Relaxed structures: Pm-3m FeRh(100) on P4/mmm FePt(001)

4 cells of FeRh(100) on 5 of FePt(001), with [001] along [120]; the film is strained by +2.2% and +2.2% in the plane and −2.4% along its normal. The learned potential PET-MAD placed the film on the substrate, for up to three pairs of terminations. DFT then relaxed up to 6 Å on each side of the interface, with the rest of the substrate held and the rest of the film rigid, and the same atoms of each slab alone.

The interface (36 Fe, 20 Pt and 16 Rh atoms), relaxed in r2SCAN+rVV10:
72
Lattice="2.7272 5.4544 0 -5.4544 2.7272 0 0 0 38.4" pbc="T T F"
Pt -1.364 1.364 6.778
Pt -4.091 4.091 6.778
Pt -1.364 4.091 6.778
Pt 1.364 4.091 6.778
Pt -1.364 6.818 6.778
Fe 0 0 8.633
Fe -2.727 2.727 8.633
Fe 0 2.727 8.633
Fe -2.727 5.454 8.633
Fe 0 5.454 8.633
Pt -1.364 1.364 10.487
Pt -4.091 4.091 10.487
Pt -1.364 4.091 10.487
Pt 1.364 4.091 10.487
Pt -1.364 6.818 10.487
Fe 0 0 12.342
Fe -2.727 2.727 12.342
Fe 0 2.727 12.342
Fe -2.727 5.454 12.342
Fe 0 5.454 12.342
Pt -1.364 1.364 14.196
Pt -4.091 4.091 14.196
Pt -1.364 4.091 14.196
Pt 1.364 4.091 14.196
Pt -1.364 6.818 14.196
Fe -2.728 5.453 16.023
Fe -5.438 2.737 16.053
Fe -2.743 2.72 16.053
Fe -0.009 2.743 16.053
Fe 0.007 5.439 16.052
Pt -1.366 1.364 17.915
Pt -4.08 4.123 17.898
Pt -1.396 4.102 17.898
Pt 1.394 4.08 17.892
Pt -1.376 6.786 17.895
Fe -2.84 2.614 19.7
Fe -5.349 2.838 19.696
Fe -0.111 2.835 19.698
Fe 0.114 5.342 19.701
Fe -2.719 5.459 19.959
Fe 0.815 1.785 21.523
Fe -1.791 3.534 21.527
Fe 1.796 4.641 21.526
Fe -0.804 6.388 21.529
Rh -1.358 1.36 22.99
Rh -2.723 5.452 23.029
Rh -4.08 2.727 23.102
Rh 0.002 4.091 23.098
Fe 0.683 2.054 24.465
Fe -2.046 3.405 24.468
Fe 2.059 4.775 24.465
Fe -0.675 6.128 24.467
Rh -1.358 1.362 25.933
Rh -2.724 5.455 25.944
Rh -4.087 2.727 25.961
Rh 0.006 4.091 25.961
Fe 0.686 2.046 27.411
Fe -2.041 3.409 27.411
Fe 2.05 4.773 27.411
Fe -0.677 6.137 27.411
Rh -1.359 1.364 28.867
Rh -4.086 2.728 28.867
Rh 0.004 4.091 28.867
Rh -2.723 5.455 28.867
Fe 0.686 2.046 30.324
Fe -2.041 3.409 30.324
Fe 2.05 4.773 30.324
Fe -0.677 6.137 30.324
Rh -1.359 1.364 31.781
Rh -4.086 2.728 31.781
Rh 0.004 4.091 31.781
Rh -2.723 5.455 31.781

The strained slab of Pm-3m FeRh(100) alone (16 Fe and 16 Rh atoms), relaxed in r2SCAN+rVV10:
32
Lattice="2.7272 5.4544 0 -5.4544 2.7272 0 0 0 24" pbc="T T F"
Fe 0.715 2.053 7.117
Fe -2.012 3.417 7.117
Fe 2.079 4.78 7.117
Fe -0.649 6.144 7.117
Rh -1.331 1.371 8.374
Rh -4.058 2.735 8.374
Rh 0.033 4.099 8.374
Rh -2.694 5.462 8.374
Fe 0.715 2.053 9.835
Fe -2.012 3.417 9.835
Fe 2.079 4.78 9.835
Fe -0.649 6.144 9.835
Rh -1.33 1.371 11.28
Rh -4.058 2.735 11.28
Rh 0.033 4.099 11.28
Rh -2.694 5.462 11.28
Fe 0.715 2.053 12.728
Fe -2.012 3.417 12.728
Fe 2.079 4.78 12.728
Fe -0.649 6.144 12.728
Rh -1.33 1.371 14.185
Rh -4.058 2.735 14.185
Rh 0.033 4.099 14.185
Rh -2.694 5.462 14.185
Fe 0.715 2.053 15.642
Fe -2.012 3.417 15.642
Fe 2.079 4.78 15.642
Fe -0.649 6.144 15.642
Rh -1.33 1.371 17.098
Rh -4.058 2.735 17.098
Rh 0.033 4.099 17.098
Rh -2.694 5.462 17.098
